Relaxed structures from a DFT study of gaseous TiCl3(OMe); name: trichloro(methoxo)titanium

They can include metastable forms and fragments. An ion may have rearranged or come apart. Learned potentials proposed many of the starting structures.

The neutral form of TiCl3(OMe) (1 C, 3 Cl, 3 H, 1 O and 1 Ti atoms, singlet), relaxed in ωB97X-D3(BJ):
9
pbc="F F F"
Ti 0.158 1.102 -0.948
Cl -1.16 0.837 -2.67
Cl -0.376 2.921 0.136
Cl 2.243 1.197 -1.591
C -0.18 -1.261 1.061
O -0.032 -0.234 0.109
H 0.778 -1.769 1.188
H -0.499 -0.824 2.009
H -0.932 -1.969 0.706

The cation of TiCl3(OMe) (1 C, 3 Cl, 3 H, 1 O and 1 Ti atoms, charge +1, doublet), relaxed in ωB97X-D3(BJ):
9
pbc="F F F"
Ti 0.328 0.993 -0.885
Cl -1.236 1.367 -2.485
Cl -0.675 2.983 -0.463
Cl 2.373 1.008 -1.466
C -0.162 -1.34 1.116
O -0.057 -0.229 0.205
H 0.83 -1.772 1.238
H -0.545 -0.953 2.06
H -0.856 -2.057 0.68

The anion of TiCl3(OMe) (1 C, 3 Cl, 3 H, 1 O and 1 Ti atoms, charge -1, doublet), relaxed in ωB97X-D3(BJ):
9
pbc="F F F"
Ti -0.996 -0.344 0.912
Cl -1.787 -1.898 -0.624
Cl -1.474 -1.011 3.069
Cl -2 1.697 0.441
C 1.267 0.326 -0.804
O 0.745 -0.09 0.428
H 1.008 -0.384 -1.6
H 0.876 1.312 -1.083
H 2.361 0.391 -0.74
